Relaxed structures: Im-3m Cs(100) on Fm-3m Pt(100)

1 cell of Cs(100) on 5 of Pt(100), with [010] along [01-3]; the film is strained by +1.0% and +1.0% in the plane and −0.6% along its normal. The learned potential PET-MAD placed the film on the substrate, for up to three pairs of terminations. DFT then relaxed up to 6 Å on each side of the interface, with the rest of the substrate held and the rest of the film rigid, and the same atoms of each slab alone.

The interface (Cs4Pt30), relaxed in r2SCAN+rVV10:
34
Lattice="2.7828 5.5655 0 -5.5655 2.7828 0 0 0 35.84" pbc="T T F"
Pt -1.391 1.393 6.711
Pt -4.174 4.176 6.711
Pt -1.391 4.176 6.711
Pt 1.392 4.176 6.711
Pt -1.391 6.959 6.711
Pt 0 0 8.623
Pt -2.783 2.783 8.623
Pt 0 2.782 8.623
Pt -2.783 5.565 8.623
Pt 0 5.565 8.623
Pt -1.392 1.392 10.584
Pt -4.175 4.174 10.584
Pt -1.392 4.174 10.584
Pt 1.39 4.174 10.584
Pt -1.392 6.957 10.584
Pt -0.004 0.002 12.536
Pt -2.779 2.786 12.538
Pt 0.005 2.781 12.536
Pt -2.789 5.571 12.536
Pt -0.005 5.559 12.538
Pt -1.376 1.376 14.477
Pt -4.167 4.197 14.497
Pt -1.385 4.171 14.49
Pt 1.377 4.167 14.524
Pt -1.415 6.961 14.467
Pt -2.767 2.765 16.349
Pt -5.547 2.793 16.428
Pt -0.039 5.581 16.403
Pt -0.005 2.759 16.485
Pt -2.783 5.585 16.466
Cs 1.16 4.639 19.202
Cs -3.166 3.469 19.285
Cs 0.977 4.949 25.083
Cs -3.197 3.562 28.142

The strained slab of Im-3m Cs(100) alone (Cs4), relaxed in r2SCAN+rVV10:
4
Lattice="2.7828 5.5655 0 -5.5655 2.7828 0 0 0 22.4" pbc="T T F"
Cs 0.951 5.103 6.527
Cs -3.248 3.66 9.644
Cs 0.935 4.98 12.813
Cs -3.238 3.593 15.873
